Relaxed surfaces of MnGa2S4 (I-4)

Miller indices refer to the conventional cell with roughly a = 5.5 Å, c = 10.3 Å. A slab's termination, or an adsorbate's site, needn't be the most stable one. Unless it was free, the lattice is the bulk crystal's, which may come from another functional.

A (121) slab (12 Ga, 6 Mn and 24 S atoms), relaxed in r2SCAN with the first 17 atoms held:
42
Lattice="6.4276 0 0 0.5224 10.0301 0 0 0 28.3175" pbc="T T F"
S 5.712 8.695 11.679
Mn 6.428 2.969 11.889
S 4.144 2.233 12.198
S 3.392 5.781 12.721
Ga 4.111 0.121 13.076
S 2.446 9.531 13.332
Ga 3.214 3.711 13.67
S 1.078 2.998 14.054
Mn 2.317 7.302 14.264
S 6.461 6.566 14.573
S 5.186 0.084 15.095
Ga 6.428 4.454 15.451
S 4.24 3.834 15.707
Ga 5.53 8.045 16.045
S 3.395 7.331 16.428
Mn 4.111 1.605 16.638
S 1.828 0.869 16.947
S 0.261 3.404 7.555
S 5.761 7.176 7.814
S 3.886 0.701 8.236
Ga 5.683 1.797 8.681
Mn 2.357 2.542 8.694
Ga 5.756 5.246 8.79
S 3.564 4.489 9.196
Mn 4.736 8.528 9.408
S 2.411 7.9 9.793
S 0.836 1.33 10.266
Ga 2.407 5.79 10.682
S 6.672 5.124 10.897
Ga 1.445 9.226 11.336
S 1.032 4.4 17.473
Ga 2.362 8.811 17.887
S 6.584 8.174 18.054
Ga 0.878 2.331 18.46
S 5.145 1.603 18.829
Mn 6.535 5.985 19.112
S 4.291 5.257 19.542
Ga 3.758 3.138 19.695
S 3.396 8.78 19.866
Ga 2.775 6.756 20.385
S 1.876 2.394 20.463
S 0.994 6.02 21.268

A (110) slab (12 Ga, 6 Mn and 24 S atoms), relaxed in r2SCAN with the first 14 atoms held:
42
Lattice="6.4276 0 0 2.839 12.3441 0 0 0 24.0092" pbc="T T F"
Ga 0 0 11.001
S 6.461 2.288 11.004
Mn 2.317 3.086 11.001
S 2.446 5.501 10.999
Ga 4.633 6.172 11.001
S 4.667 8.46 11.004
Mn 6.95 9.258 11.001
S 7.079 11.673 10.999
Ga 5.53 3.086 12.931
S 5.709 5.362 12.851
Ga 3.736 9.258 12.931
S 3.914 11.534 12.851
S 3.395 2.28 13.01
S 8.028 8.452 13.01
S 6.853 2.265 6.31
S 5.059 8.437 6.31
S 2.301 5.39 7.125
S 6.935 11.562 7.125
Mn 6.225 0.364 7.46
Ga 1.993 3.153 7.472
Mn 4.431 6.536 7.46
Ga 6.627 9.325 7.472
S 3.455 2.312 8.928
S 8.089 8.484 8.928
Ga 3.187 0.025 9.121
S 5.695 5.384 9.086
Ga 7.821 6.197 9.121
S 3.901 11.556 9.086
S 6.579 2.372 14.789
S 2.379 5.363 14.785
S 4.785 8.544 14.789
S 7.013 11.535 14.785
Ga 2.32 3.1 14.956
Mn 4.63 6.137 15.008
Ga 6.953 9.272 14.956
Mn 2.835 12.309 15.008
Ga 2.801 0.18 16.316
Ga 7.434 6.352 16.316
S 3.373 2.26 16.716
S 8.007 8.432 16.716
S 5.674 5.294 16.892
S 3.879 11.466 16.892
